Relaxed structures from a DFT study of these cases:
- a 2-atom Ti cluster on hydroxylated α-Al2O3(0001), with 15.3 bridging OH per nm²
- a single Ti adatom on hydroxylated α-Al2O3(0001), with 15.3 bridging OH per nm²
- a 3-atom Ti cluster on hydroxylated α-Al2O3(0001), with 15.3 bridging OH per nm²

They can include metastable forms and reference structures, such as a clean host or a free molecule. Learned potentials proposed many of the starting structures, and made any amorphous part.

A slab (Al49H21O84Ti3, net moment 4 μB), relaxed in rev-vdW-DF2 with the first 35 atoms held:
157
Lattice="12.5758 0 0 -6.2879 10.891 0 0 0 26" pbc="T T F"
Al 0.001 0 2
Al 8.085 1.556 2
Al 3.594 3.112 2
Al -0.897 4.668 2
Al 7.187 6.224 2
Al 2.696 7.78 2
Al -1.796 9.336 2
O 11.002 0.59 2.137
O 1.299 1.069 2.137
O 3.871 1.453 2.137
O 6.511 2.146 2.137
O 9.383 2.625 2.137
O -0.621 3.009 2.137
O 2.019 3.702 2.137
O 4.892 4.181 2.137
O 7.464 4.565 2.137
O -2.472 5.258 2.137
O 0.401 5.737 2.137
O 2.972 6.121 2.137
O 5.612 6.814 2.137
O -4.091 7.293 2.137
O -1.519 7.677 2.137
O 1.121 8.369 2.137
O 3.994 8.848 2.137
O 6.565 9.233 2.137
O -3.37 9.925 2.137
O -0.498 10.404 2.137
O 2.074 10.788 2.137
Al 5.39 1.038 3.002
Al 0.899 2.594 3.002
Al 8.984 4.149 3.002
Al 4.492 5.705 3.002
Al 0.001 7.261 3.002
Al -4.49 8.817 3.002
Al 3.594 10.373 3.002
Al 2.697 0.519 3.302
Al 10.78 2.075 3.298
Al 6.288 3.631 3.301
Al 1.798 5.188 3.304
Al -2.694 6.743 3.299
Al 5.39 8.298 3.299
Al 0.898 9.853 3.301
O 4.277 0.065 4.303
O 6.788 0.555 4.299
O 9.599 0.935 4.3
O -0.219 1.622 4.302
O 2.297 2.113 4.299
O 5.108 2.491 4.298
O 7.867 3.177 4.299
O 10.383 3.665 4.292
O 0.614 4.043 4.298
O 3.374 4.736 4.301
O 5.889 5.227 4.297
O 8.701 5.601 4.294
O -1.118 6.292 4.299
O 1.399 6.783 4.302
O 4.211 7.159 4.301
O 6.967 7.847 4.296
O -3.089 8.336 4.295
O -0.278 8.714 4.301
O 2.475 9.401 4.305
O 4.992 9.892 4.298
O -4.775 10.268 4.297
Al 8.081 1.554 5.176
Al 3.596 3.114 5.183
Al -0.901 4.67 5.168
Al 7.188 6.224 5.173
Al 2.696 7.776 5.187
Al -1.79 9.329 5.183
Al -6.286 10.889 5.175
Al 5.386 1.036 5.645
Al 0.902 2.597 5.64
Al 8.977 4.154 5.635
Al 4.489 5.709 5.645
Al -4.491 8.815 5.631
Al 3.586 10.37 5.636
Al 0 7.26 5.655
O 8.363 0.128 6.505
O 11.184 0.476 6.503
O 1.109 0.958 6.503
O 3.865 1.68 6.498
O 6.693 2.036 6.507
O 9.203 2.531 6.508
O -0.626 3.226 6.51
O 2.199 3.596 6.51
O 4.704 4.079 6.504
O 7.453 4.782 6.492
O -2.289 5.129 6.499
O 0.226 5.624 6.493
O 2.972 6.351 6.507
O 5.802 6.711 6.514
O 8.3 7.187 6.488
O -1.508 7.902 6.513
O 1.293 8.263 6.532
O 3.805 8.745 6.505
O 6.561 9.446 6.508
O -3.188 9.818 6.489
O -0.676 10.299 6.526
Al 2.698 0.518 7.423
Al 10.778 2.065 7.404
Al 6.272 3.636 7.443
Al -2.696 6.733 7.446
Al 5.376 8.293 7.431
Al 0.911 9.858 7.441
Al 1.809 5.197 7.467
Al -0.874 4.697 7.745
Al 12.554 0.024 7.775
Al 8.062 1.592 7.77
Al 3.559 3.131 7.784
Al 7.194 6.23 7.76
Al 2.674 7.798 7.795
Al -1.849 9.341 7.779
H 7.466 8.581 8.519
O 9.616 1.127 8.626
O 2.408 1.993 8.649
O 5.106 2.638 8.626
O 0.639 4.208 8.64
O 4.24 7.325 8.629
O -4.763 10.389 8.609
O 4.055 0.003 8.665
O 6.963 0.45 8.703
H 4.785 0.661 8.696
O -0.407 1.565 8.676
H 0.386 2.155 8.691
O 7.645 3.111 8.677
H 8.348 3.792 8.698
O 3.188 4.657 8.691
O 6.033 5.139 8.67
H 3.962 5.264 8.725
O 8.678 5.833 8.697
O -1.37 6.13 8.67
O 1.55 6.678 8.675
O 6.857 7.816 8.706
O -2.858 8.177 8.701
O 2.287 9.338 8.683
O 5.13 9.784 8.657
H 3.056 9.952 8.698
O -1.984 3.57 8.799
O -0.322 8.963 8.803
H -1.4 3.074 9.412
H 7.45 0.177 9.5
H 9.752 1.422 9.539
H 2.744 1.73 9.521
H 5.279 2.89 9.545
H 0.71 4.544 9.549
H 6.426 4.897 9.529
H 1.879 6.414 9.549
H 5.455 9.543 9.539
H -0.274 9.682 9.461
H -4.539 10.57 9.535
H 4.388 7.545 9.56
Ti -1.456 7.47 10.148
Ti -2.588 5.311 10.183
Ti -3.913 7.334 10.227
H -1.056 5.902 11.212
H 8.466 5.732 11.292
H -2.719 8.387 11.292
